Relaxed point defects in Hf4AlC2 (Cmcm)

Each is one defect in a periodic cell, named by the atoms that it adds and removes. Nearby atoms may have rearranged, and its site needn't be the most stable one. Unless it was free, the lattice is the bulk crystal's, which may come from another functional.

As in place of one C atom (Al10AsC19Hf40), relaxed in r2SCAN:
70
Lattice="-8.4233 -5.6246 0 16.8465 0 0 0 0 11.7825" pbc="T T T"
Hf 0 -0.022 0.013
C -1.682 -1.53 0.705
C 1.682 -1.53 0.705
C 5.038 -1.525 0.694
C 11.809 -1.525 0.694
As 8.423 -1.399 0.745
Hf -3.371 -2.923 1.236
Hf 0 -2.946 1.236
Hf 3.371 -2.923 1.236
Hf 6.605 -3.057 1.261
Hf 10.241 -3.057 1.261
Al -1.72 -4.374 2.943
Al 1.72 -4.374 2.943
Al 8.423 -4.383 2.95
Hf 1.679 -0.919 2.941
Hf 15.168 -0.919 2.941
Al -5.004 -4.425 2.991
Al 5.004 -4.425 2.991
Hf 5.08 -0.942 2.957
Hf 11.767 -0.942 2.957
Hf 8.423 -0.85 3.207
Hf 0 -2.953 4.635
Hf 6.736 -2.952 4.666
Hf 10.111 -2.952 4.666
Hf -3.37 -2.922 4.655
Hf 3.37 -2.922 4.655
C -1.684 -1.53 5.186
C 1.684 -1.53 5.186
C 5.052 -1.532 5.199
C 11.794 -1.532 5.199
C 8.423 -1.55 5.274
Hf 0 -0.015 5.885
Hf 3.376 -0.001 5.893
Hf 6.727 -0.001 5.925
Hf 10.12 -0.001 5.925
Hf 13.471 -0.001 5.893
C -3.37 -4.091 6.59
C 0 -4.084 6.598
C 3.37 -4.091 6.59
C 6.739 -4.114 6.601
C 10.108 -4.114 6.601
Hf -1.683 -2.682 7.129
Hf 1.683 -2.682 7.129
Hf 5.063 -2.697 7.14
Hf 11.783 -2.697 7.14
Hf 8.423 -2.719 7.169
Hf -6.718 -4.746 8.822
Hf -3.378 -4.691 8.817
Hf 0 -4.671 8.829
Hf 3.378 -4.691 8.817
Hf 6.718 -4.746 8.822
Al 0 -1.239 8.821
Al 3.389 -1.244 8.822
Al 6.745 -1.207 8.83
Al 10.101 -1.207 8.83
Al 13.457 -1.244 8.822
Hf 8.423 -2.822 10.431
Hf -1.685 -2.654 10.524
Hf 1.685 -2.654 10.524
Hf 5.065 -2.677 10.516
Hf 11.781 -2.677 10.516
C -3.404 -4.061 11.049
C 3.404 -4.061 11.049
C 6.732 -4.125 11.068
C 10.115 -4.125 11.068
C 0 -4.046 11.051
Hf -1.865 -5.52 11.68
Hf 1.865 -5.52 11.68
Hf 3.352 -0.006 11.769
Hf 13.495 -0.006 11.769
